Relaxed structures from a DFT study of Al on Ga's site next to a vacancy of Ga in GaN (P63mc)

They can include metastable forms, forms that only their symmetry keeps from distorting, and reference structures, such as a clean host or a free molecule. Many lattices were held, and may come from another functional. Learned potentials proposed many of the starting structures, and made any amorphous part.

A supercell with the defect (1 Al, 76 Ga and 78 N atoms, net moment 3 μB), relaxed in HSE06:
155
Lattice="11.1438 -2.7574 5.1846 -1.592 -8.2721 10.3692 6.3679 -5.5148 -10.3692" pbc="T T T"
N 7.956 -6.435 -8.415
Ga 6.365 -7.352 -7.774
N 9.549 -7.35 -5.821
N 12.736 -7.357 -5.842
N 6.367 -7.348 -5.818
N 4.773 -4.592 -5.833
Ga 6.368 -9.188 -5.185
Ga 4.776 -6.425 -5.18
Ga 7.96 -6.426 -5.18
Ga 11.148 -6.436 -5.193
N 6.367 -3.852 -3.289
N 6.367 -9.185 -3.231
N 9.553 -9.189 -3.233
N 12.738 -9.188 -3.233
N 15.92 -9.191 -3.234
N 4.769 -6.432 -3.224
N 7.966 -6.432 -3.224
N 11.149 -6.436 -3.235
N 3.175 -3.684 -3.227
Ga 4.777 -10.109 -2.594
Ga 7.959 -10.101 -2.594
Ga 11.146 -10.101 -2.593
Ga 14.329 -10.103 -2.591
Ga 9.557 -7.353 -2.594
Ga 12.739 -7.352 -2.594
Ga 15.918 -7.352 -2.601
Ga 6.367 -7.344 -2.594
Ga 4.755 -4.587 -2.565
Ga 7.979 -4.588 -2.565
N 6.37 -12.87 -0.639
N 4.776 -10.11 -0.64
N 7.961 -10.109 -0.64
N 11.144 -10.11 -0.638
N 14.329 -10.107 -0.636
N 6.369 -7.352 -0.64
N 12.735 -7.353 -0.638
N 3.185 -7.35 -0.638
N 9.552 -7.35 -0.639
N 4.807 -4.58 -0.616
N 7.929 -4.581 -0.616
N 11.139 -4.596 -0.636
N 3.176 -1.843 -0.633
Ga 4.777 -11.95 -0.005
Ga 7.96 -11.948 -0.002
Ga 11.145 -11.948 0.008
Ga 14.331 -11.946 0.001
Ga 3.184 -9.19 -0.004
Ga 6.369 -9.19 -0.005
Ga 9.552 -9.189 -0.001
Ga 12.736 -9.19 0.001
Ga 4.778 -6.431 -0.002
Ga 7.959 -6.432 0
Ga 11.144 -6.435 0.002
Ga 14.329 -6.435 -0.001
Ga 3.192 -3.679 0.01
Al 6.368 -3.705 -0.009
Ga 9.544 -3.679 0.008
Ga 1.587 -0.921 0.002
N 4.776 -11.949 1.949
N 7.96 -11.949 1.949
N 4.776 -6.435 1.95
N 6.367 -3.691 1.905
N 9.543 -14.703 1.954
N 11.143 -11.949 1.958
N 14.328 -11.949 1.955
N 3.184 -9.191 1.951
N 6.369 -9.192 1.95
N 9.551 -9.192 1.953
N 12.732 -9.194 1.955
N 1.593 -6.433 1.954
N 7.961 -6.437 1.953
N 11.14 -6.437 1.957
N 3.182 -3.677 1.96
N 9.55 -3.678 1.959
Ga 6.369 -12.869 2.586
Ga 9.55 -12.87 2.592
Ga 12.736 -12.869 2.591
Ga 4.776 -10.111 2.577
Ga 7.961 -10.113 2.587
Ga 11.141 -10.112 2.594
Ga 14.323 -10.113 2.593
Ga 3.186 -7.351 2.586
Ga 6.367 -7.352 2.586
Ga 9.549 -7.356 2.595
Ga 12.728 -7.359 2.596
Ga 1.591 -4.596 2.595
Ga 4.78 -4.595 2.584
Ga 7.953 -4.597 2.585
Ga 11.137 -4.6 2.595
Ga 3.181 -1.837 2.593
Ga 6.367 -1.848 2.56
N 14.329 -15.627 4.544
N 6.37 -12.864 4.538
N 9.552 -12.867 4.547
N 12.736 -12.867 4.545
N 1.59 -10.116 4.536
N 4.776 -10.108 4.537
N 7.961 -10.115 4.539
N 11.142 -10.109 4.548
N 6.366 -7.351 4.537
N 12.741 -7.353 4.55
N 3.188 -7.35 4.537
N 1.592 -4.595 4.549
N 4.777 -4.593 4.54
N 7.956 -4.597 4.541
N 11.141 -4.599 4.548
N 9.551 -7.355 4.55
Ga 12.733 -14.709 5.173
Ga 7.959 -11.95 5.185
Ga 4.776 -11.936 5.166
Ga 11.143 -11.949 5.183
Ga 3.191 -9.196 5.16
Ga 6.36 -9.196 5.165
Ga 9.548 -9.194 5.188
Ga 12.735 -9.191 5.185
Ga 1.598 -6.435 5.186
Ga 4.778 -6.432 5.178
Ga 7.956 -6.435 5.185
Ga 11.144 -6.436 5.188
Ga 3.185 -3.674 5.181
Ga 6.368 -3.674 5.179
Ga 9.549 -3.679 5.181
N 12.735 -14.708 7.128
N 7.967 -11.956 7.143
N 11.146 -11.95 7.138
N 9.56 -9.196 7.143
N 3.017 -9.097 7.075
N 6.528 -9.101 7.079
N 1.592 -6.425 7.141
N 4.777 -6.422 7.136
N 7.961 -6.426 7.14
N 11.142 -6.435 7.143
Ga 9.559 -12.874 7.778
Ga 12.736 -12.872 7.768
Ga 1.576 -10.135 7.795
Ga 7.974 -10.135 7.796
Ga 11.151 -10.114 7.78
Ga 0.005 -7.356 7.775
Ga 9.548 -7.355 7.777
Ga 3.199 -7.328 7.793
Ga 6.354 -7.331 7.793
N 7.97 -10.115 9.737
N 11.15 -10.113 9.734
N 3.187 -7.351 9.734
N 9.553 -7.353 9.732
N 6.367 -7.349 9.736
N 4.777 -10.159 9.932
Ga 11.145 -11.953 10.37
Ga 3.177 -9.193 10.353
Ga 6.377 -9.192 10.353
Ga 9.56 -9.191 10.371
N 11.135 -11.954 12.325
N 6.377 -9.188 12.323
N 9.557 -9.191 12.325
Ga 7.963 -10.11 12.959

A supercell with the defect (1 Al, 76 Ga and 78 N atoms, net moment 1 μB), relaxed in HSE06:
155
Lattice="11.1438 -2.7574 5.1846 -1.592 -8.2721 10.3692 6.3679 -5.5148 -10.3692" pbc="T T T"
N 7.956 -6.436 -8.413
Ga 6.367 -7.352 -7.774
N 9.548 -7.351 -5.82
N 12.735 -7.357 -5.845
N 6.366 -7.348 -5.817
N 4.767 -4.595 -5.838
Ga 6.366 -9.188 -5.183
Ga 4.773 -6.43 -5.181
Ga 7.961 -6.43 -5.182
Ga 11.149 -6.437 -5.197
N 6.366 -3.914 -3.312
N 6.365 -9.185 -3.228
N 9.552 -9.191 -3.231
N 12.737 -9.189 -3.234
N 15.92 -9.192 -3.234
N 4.768 -6.435 -3.224
N 7.965 -6.435 -3.225
N 11.147 -6.436 -3.236
N 3.177 -3.682 -3.229
Ga 4.775 -10.11 -2.59
Ga 7.956 -10.099 -2.59
Ga 11.145 -10.099 -2.592
Ga 14.33 -10.101 -2.59
Ga 9.558 -7.355 -2.593
Ga 12.736 -7.353 -2.596
Ga 15.913 -7.354 -2.608
Ga 6.366 -7.348 -2.59
Ga 4.737 -4.602 -2.549
Ga 7.995 -4.602 -2.548
N 6.369 -12.87 -0.636
N 4.777 -10.109 -0.635
N 7.961 -10.111 -0.637
N 11.144 -10.111 -0.638
N 14.328 -10.11 -0.635
N 6.369 -7.352 -0.637
N 12.734 -7.353 -0.639
N 3.187 -7.348 -0.635
N 9.549 -7.349 -0.639
N 4.808 -4.576 -0.612
N 7.927 -4.578 -0.611
N 11.136 -4.597 -0.637
N 3.179 -1.842 -0.63
Ga 4.776 -11.95 -0.004
Ga 7.964 -11.955 0
Ga 11.144 -11.952 0.012
Ga 14.326 -11.953 0.006
Ga 3.184 -9.189 -0.003
Ga 6.369 -9.19 -0.002
Ga 9.552 -9.189 -0.001
Ga 12.735 -9.192 0.001
Ga 4.782 -6.423 0.001
Ga 7.956 -6.425 0.003
Ga 11.141 -6.434 0.001
Ga 14.325 -6.435 -0.004
Ga 3.195 -3.675 0.013
Ga 9.541 -3.676 0.012
Al 6.368 -3.643 -0.019
Ga 1.594 -0.921 0.004
N 6.366 -3.696 1.91
N 9.54 -14.701 1.954
N 4.776 -11.949 1.955
N 7.961 -11.949 1.951
N 11.144 -11.948 1.961
N 14.328 -11.949 1.959
N 3.183 -9.191 1.955
N 6.37 -9.191 1.956
N 9.554 -9.191 1.953
N 12.733 -9.193 1.956
N 1.592 -6.431 1.953
N 4.775 -6.434 1.951
N 7.964 -6.437 1.955
N 11.141 -6.436 1.956
N 3.182 -3.677 1.963
N 9.549 -3.677 1.962
Ga 6.367 -1.848 2.544
Ga 6.373 -12.872 2.582
Ga 9.551 -12.877 2.589
Ga 12.736 -12.876 2.59
Ga 4.776 -10.11 2.573
Ga 7.966 -10.115 2.582
Ga 11.142 -10.113 2.594
Ga 14.321 -10.116 2.596
Ga 9.55 -7.355 2.594
Ga 12.725 -7.359 2.596
Ga 3.185 -7.346 2.58
Ga 6.368 -7.346 2.581
Ga 1.592 -4.593 2.596
Ga 4.785 -4.591 2.583
Ga 7.947 -4.593 2.583
Ga 11.131 -4.598 2.598
Ga 3.188 -1.833 2.59
N 14.331 -15.626 4.548
N 6.373 -12.867 4.535
N 9.551 -12.866 4.548
N 12.736 -12.864 4.548
N 1.584 -10.117 4.53
N 4.774 -10.108 4.549
N 7.964 -10.115 4.535
N 11.144 -10.108 4.547
N 12.742 -7.351 4.55
N 3.185 -7.345 4.533
N 6.366 -7.346 4.534
N 4.776 -4.594 4.543
N 7.958 -4.596 4.542
N 11.144 -4.598 4.55
N 9.552 -7.354 4.55
N 1.59 -4.594 4.55
Ga 4.774 -11.948 5.136
Ga 3.179 -9.189 5.13
Ga 6.369 -9.189 5.136
Ga 12.73 -14.71 5.166
Ga 7.961 -11.951 5.183
Ga 11.143 -11.948 5.18
Ga 9.552 -9.193 5.186
Ga 12.736 -9.189 5.184
Ga 1.593 -6.431 5.186
Ga 4.776 -6.429 5.177
Ga 7.959 -6.431 5.183
Ga 11.146 -6.434 5.188
Ga 3.185 -3.674 5.181
Ga 6.368 -3.672 5.175
Ga 9.55 -3.678 5.179
N 12.732 -14.709 7.125
N 7.963 -11.954 7.142
N 11.142 -11.947 7.136
N 9.562 -9.193 7.142
N 2.965 -9.067 7.051
N 6.579 -9.07 7.058
N 1.588 -6.423 7.141
N 4.776 -6.426 7.135
N 7.963 -6.425 7.14
N 11.142 -6.434 7.143
Ga 9.559 -12.875 7.777
Ga 12.73 -12.874 7.761
Ga 1.554 -10.142 7.81
Ga 7.994 -10.141 7.812
Ga 11.153 -10.112 7.78
Ga 0 -7.354 7.779
Ga 9.551 -7.353 7.78
Ga 3.194 -7.307 7.809
Ga 6.359 -7.309 7.811
N 7.969 -10.114 9.742
N 11.147 -10.111 9.735
N 3.188 -7.354 9.739
N 6.366 -7.353 9.742
N 9.552 -7.353 9.734
N 4.779 -10.165 9.827
Ga 3.232 -9.226 10.337
Ga 6.324 -9.226 10.34
Ga 11.139 -11.951 10.368
Ga 9.552 -9.19 10.376
N 11.131 -11.951 12.324
N 6.38 -9.186 12.326
N 9.557 -9.19 12.329
Ga 7.956 -10.105 12.959
